Relaxed point defects in CuGaSe2 (I-42d)

Each is one defect in a periodic cell, named by the atoms that it adds and removes. Nearby atoms may have rearranged, and its site needn't be the most stable one. Unless it was free, the lattice is the bulk crystal's, which may come from another functional.

One interstitial Ga atom (Cu12Ga13Se24, charge +2, atomic moments summing to 0.8 μB), relaxed in r2SCAN:
49
Lattice="2.8038 -8.4113 -5.5484 2.8038 8.4113 -5.5484 8.4113 -2.8038 5.5484" pbc="T T T"
Cu 5.634 -2.72 -8.262
Se 4.242 1.412 -6.951
Se 4.168 -4.203 -6.853
Se 7.034 -1.387 -6.914
Ga 5.64 -5.628 -5.5
Cu 8.409 -2.804 -5.539
Ga 5.61 -0.001 -5.519
Ga 11.19 0.007 -5.522
Se 4.182 -7.013 -4.157
Se 7.048 -4.196 -4.16
Se 12.615 -4.134 -4.185
Se 4.195 -1.402 -4.156
Se 9.78 -1.413 -4.154
Se 7.061 1.394 -4.168
Se 4.326 4.207 -4.178
Ga 5.622 -8.399 -2.792
Cu 2.819 -5.6 -2.782
Ga 5.624 -2.803 -2.782
Cu 2.823 -0.027 -2.764
Cu 8.397 -0.036 -2.782
Cu 8.361 -5.608 -2.748
Ga 11.175 -2.775 -2.735
Ga 5.652 2.729 -2.748
Se 9.794 1.414 -1.464
Se 7.001 -7 -1.373
Se 4.225 -4.227 -1.411
Se 9.804 -4.237 -1.395
Se 1.396 -1.375 -1.399
Se 7.001 -1.376 -1.382
Se 4.196 1.379 -1.39
Se 6.97 4.274 -1.434
Se 9.749 -9.886 -1.348
Ga 2.876 -2.744 -0.081
Ga 8.316 2.88 -0.066
Cu 5.603 -5.601 -0.009
Cu 11.193 -5.562 0.036
Ga 8.364 -2.842 -0.041
Cu 11.232 -0.099 -0.042
Cu 0.027 0.013 -0.008
Cu 5.615 0.017 -0.006
Se 9.855 -7.022 1.373
Se 6.974 -4.214 1.381
Se 9.788 -1.483 1.428
Se 4.239 -1.385 1.377
Se 6.927 1.429 1.397
Ga 10.063 1.394 1.394
Ga 8.455 -5.588 2.715
Cu 5.6 -2.803 2.731
Ga 8.289 -0.062 2.851
